Relaxed structures from a DFT study of the aqueous cleavage of the Si-O bond of SiH2(OSiH3)-OSiH3 (a cluster model of hydrogen silsesquioxane) by HF; 3 further explicit waters

They can include metastable forms and fragments. Learned potentials proposed many of the starting structures.

The reactants' complex (1 F, 15 H, 5 O and 3 Si atoms, singlet), relaxed in B3LYP-D4 in a continuum of water:
24
pbc="F F F"
Si -2.501 0.289 -1.086
O -0.892 0.013 -1.402
Si 0.219 -1.197 -1.403
O 0.481 -1.71 0.142
Si 0.01 -2.918 1.187
F 3.021 1.662 -0.253
O 1.868 0.437 1.482
O 0.475 2.621 -1.028
O -0.158 2.205 1.65
H -2.903 1.487 -1.854
H -3.291 -0.893 -1.503
H -2.672 0.529 0.366
H -0.29 -2.334 -2.198
H 1.476 -0.633 -1.917
H -0.584 -4.027 0.405
H -0.985 -2.366 2.133
H 1.213 -3.376 1.916
H 2.563 1.117 0.484
H 1.485 -0.37 1.083
H 1.084 1.026 1.659
H 1.414 2.377 -0.904
H 0.062 1.808 -1.372
H -0.053 2.443 0.696
H -1.042 1.811 1.716

The products' complex (1 F, 15 H, 5 O and 3 Si atoms, singlet), relaxed in B3LYP-D4 in a continuum of water:
24
pbc="F F F"
Si -0.864 -2.876 1.03
O -1.564 -1.727 0.076
Si -2.058 -0.2 -0.182
O 0.652 0.086 -0.894
Si 1.207 -1.036 -1.977
F -3.648 -0.185 0.195
O 1.687 0.426 1.499
O 0.071 2.776 -1.089
O 0.79 3.004 1.563
H 0.381 -2.34 1.628
H -1.806 -3.261 2.107
H -0.559 -4.05 0.183
H -2.022 0.136 -1.61
H -1.459 0.767 0.748
H 0.222 -1.086 -3.08
H 1.321 -2.37 -1.336
H 2.538 -0.651 -2.512
H 1.353 1.347 1.656
H 1.224 -0.133 2.142
H 1.079 0.153 0.016
H 0.672 3.234 -1.696
H 0.303 1.822 -1.167
H 0.495 3.016 0.619
H -0.016 3.147 2.081

An intermediate (1 F, 15 H, 5 O and 3 Si atoms, singlet), relaxed in B3LYP-D4 in a continuum of water:
24
pbc="F F F"
Si -2.984 0.931 -0.504
O -1.424 0.619 -0.042
Si -0.298 1.583 0.779
O 0.663 0.057 1.234
Si 0.056 -1.275 2.005
F -1.155 3.041 0.349
O 2.317 -0.818 -2.121
O 2.886 -0.016 0.191
O -0.33 -1.176 -1.879
H -3.768 1.494 0.621
H -3.039 1.854 -1.663
H -3.567 -0.372 -0.902
H -0.567 1.833 2.215
H 0.899 2.048 0.046
H -1.008 -0.861 2.954
H -0.511 -2.253 1.045
H 1.161 -1.928 2.749
H -0.674 -0.585 -1.172
H 2.464 -0.137 -2.797
H 2.706 -0.348 -0.787
H 3.45 -0.673 0.634
H 1.916 0.005 0.69
H 1.327 -0.948 -2.076
H -0.521 -2.074 -1.567
